Relaxed structures: Cs2AuSb

In Cs2AuSb, every Sb atom was replaced by As or Bi. Each began in the structure of Cs2AuSb, and the atoms and the lattice relaxed within its symmetry.

Cs2AuSb (Cmcm), relaxed in PBEsol (VASP):
{"group": "Cmcm", "cell": {"a": 11.532, "b": 7.913, "c": 7.086}, "sites": [["Au", "4a", 0, 0, 0], ["Cs", "8g", 0.1663, 0.3217, 0.25], ["Sb", "4c", 0, 0.2479, 0.75]]}

Cs2AuSb (Cmcm), relaxed in r2SCAN+D3(BJ) (VASP):
{"group": "Cmcm", "cell": {"a": 11.593, "b": 7.976, "c": 7.129}, "sites": [["Au", "4a", 0, 0, 0], ["Cs", "8g", 0.167, 0.324, 0.25], ["Sb", "4c", 0, 0.2467, 0.75]]}

Cs2AuSb (Cmcm), relaxed in PBEsol+D3(BJ) (SIESTA) (doubtful: it relaxed to a cell whose proportions differ from the given one's by over 8%):
{"group": "Cmcm", "cell": {"a": 11.054, "b": 7.966, "c": 6.481}, "sites": [["Au", "4a", 0, 0, 0], ["Cs", "8g", 0.1728, 0.3343, 0.25], ["Sb", "4c", 0, 0.2667, 0.75]]}

Cs2AuAs (Cmcm), relaxed in r2SCAN (VASP):
{"group": "Cmcm", "cell": {"a": 11.147, "b": 7.817, "c": 6.809}, "sites": [["As", "4c", 0, 0.2344, 0.75], ["Au", "4a", 0, 0, 0], ["Cs", "8g", 0.17, 0.343, 0.25]]}

Cs2AuAs (Cmcm), relaxed in PBEsol (VASP):
{"group": "Cmcm", "cell": {"a": 10.976, "b": 7.762, "c": 6.607}, "sites": [["As", "4c", 0, 0.24, 0.75], ["Au", "4a", 0, 0, 0], ["Cs", "8g", 0.1702, 0.3437, 0.25]]}

Cs2AuAs (Cmcm), relaxed in r2SCAN+D3(BJ) (VASP):
{"group": "Cmcm", "cell": {"a": 11.035, "b": 7.798, "c": 6.667}, "sites": [["As", "4c", 0, 0.2386, 0.75], ["Au", "4a", 0, 0, 0], ["Cs", "8g", 0.1708, 0.3453, 0.25]]}

Cs2AuAs (Cmcm), relaxed in PBEsol+D3(BJ) (SIESTA) (doubtful: it relaxed to a cell whose proportions differ from the given one's by over 8%):
{"group": "Cmcm", "cell": {"a": 10.552, "b": 7.753, "c": 6.148}, "sites": [["As", "4c", 0, 0.2579, 0.75], ["Au", "4a", 0, 0, 0], ["Cs", "8g", 0.1743, 0.3495, 0.25]]}

Cs2AuBi (Cmcm), relaxed in r2SCAN (VASP):
{"group": "Cmcm", "cell": {"a": 11.931, "b": 8.014, "c": 7.479}, "sites": [["Au", "4a", 0, 0, 0], ["Bi", "4c", 0, 0.2515, 0.75], ["Cs", "8g", 0.1649, 0.3076, 0.25]]}

Cs2AuBi (Cmcm), relaxed in r2SCAN+D3(BJ) (VASP):
{"group": "Cmcm", "cell": {"a": 11.774, "b": 8.004, "c": 7.304}, "sites": [["Au", "4a", 0, 0, 0], ["Bi", "4c", 0, 0.2559, 0.75], ["Cs", "8g", 0.1663, 0.3122, 0.25]]}

Cs2AuAs (Cmcm), held on the lattice of Cs2AuSb, relaxed in r2SCAN (VASP):
{"group": "Cmcm", "cell": {"a": 11.725, "b": 7.99, "c": 7.285}, "sites": [["As", "4c", 0, 0.2164, 0.75], ["Au", "4a", 0, 0, 0], ["Cs", "8g", 0.1663, 0.3288, 0.25]]}

Cs2AuAs (Cmcm), held on the lattice of Cs2AuSb, relaxed in PBEsol (VASP):
{"group": "Cmcm", "cell": {"a": 11.528, "b": 7.919, "c": 7.081}, "sites": [["As", "4c", 0, 0.2224, 0.75], ["Au", "4a", 0, 0, 0], ["Cs", "8g", 0.1665, 0.3304, 0.25]]}

Cs2AuAs (Cmcm), held on the lattice of Cs2AuSb, relaxed in r2SCAN+D3(BJ) (VASP):
{"group": "Cmcm", "cell": {"a": 11.593, "b": 7.976, "c": 7.13}, "sites": [["As", "4c", 0, 0.2216, 0.75], ["Au", "4a", 0, 0, 0], ["Cs", "8g", 0.1671, 0.3337, 0.25]]}
